Relaxed crystal structures

Ga4AsP3 (P-43m), relaxed in HSE06:
{"group": "P-43m", "cell": {"a": 5.517}, "sites": [["Ga", "4e", 0.2542, 0.2542, 0.2542], ["As", "1a", 0, 0, 0], ["P", "3c", 0, 0.5, 0.5]]}

Ba3AsP2 (P-62m), relaxed in HSE06:
{"group": "P-62m", "cell": {"a": 8.597, "c": 6.436}, "sites": [["Ba", "3f", 0.3115, 0, 0], ["Ba", "3g", 0.6365, 0, 0.5], ["As", "2e", 0, 0, 0.3092], ["P", "4h", "1/3", "2/3", 0.1791]]}

Ga2SbP (I-42d), relaxed in HSE06:
{"group": "I-42d", "cell": {"a": 5.804, "c": 11.509}, "sites": [["Ga", "8d", 0.2867, 0.25, 0.125], ["Sb", "4a", 0, 0, 0], ["P", "4b", 0, 0, 0.5]]}

LaAsP4 (P21/m), relaxed in HSE06:
{"group": "P2_1/m", "cell": {"a": 5.134, "b": 9.81, "c": 5.571, "beta": 101.51}, "sites": [["La", "2e", 0.0122, 0.25, 0.1522], ["As", "2e", 0.713, 0.25, 0.5989], ["P", "4f", 0.2975, 0.0249, 0.9013], ["P", "4f", 0.3829, 0.0847, 0.5526]]}

In4AsP3 (Amm2), relaxed in HSE06:
{"group": "Amm2", "cell": {"a": 4.213, "b": 8.421, "c": 11.886}, "sites": [["In", "2a", 0, 0, 0], ["In", "2a", 0, 0, 0.4953], ["In", "4e", 0.5, 0.2455, 0.2437], ["As", "2b", 0.5, 0, 0.8703], ["P", "2b", 0.5, 0, 0.3709], ["P", "4d", 0, 0.2494, 0.6207]]}

GaAl2P3 (Cc), relaxed in HSE06:
{"group": "Cc", "cell": {"a": 6.701, "b": 11.607, "c": 6.701, "beta": 109.41}, "sites": [["Ga", "4a", 0, 0.0833, 0], ["Al", "4a", 0.0002, 0.25, 0.5002], ["Al", "4a", 0.5, 0.0833, 0.5002], ["P", "4a", 0.3748, 0.4165, 0.1248], ["P", "4a", 0.3749, 0.2498, 0.6255], ["P", "4a", 0.3754, 0.0833, 0.1254]]}

GaAl2P3 (P3m1), relaxed in HSE06:
{"group": "P3m1", "cell": {"a": 3.873, "c": 9.465}, "sites": [["Ga", "1a", 0, 0, 0], ["P", "1a", 0, 0, 0.2505], ["Al", "1b", "1/3", "2/3", 0.3332], ["P", "1b", "1/3", "2/3", 0.5837], ["Al", "1c", "2/3", "1/3", 0.6666], ["P", "1c", "2/3", "1/3", 0.9166]]}

GaP (F-43m), relaxed in HSE06:
{"group": "F-43m", "cell": {"a": 5.467}, "sites": [["Ga", "4a", 0, 0, 0], ["P", "4c", 0.25, 0.25, 0.25]]}
